Relaxed crystal structures

ScPt2B2C (I4/mmm), relaxed in r2SCAN:
{"group": "I4/mmm", "cell": {"a": 3.722, "c": 10.729}, "sites": [["Sc", "2a", 0, 0, 0], ["Pt", "4d", 0, 0.5, 0.25], ["B", "4e", 0, 0, 0.3636], ["C", "2b", 0, 0, 0.5]]}
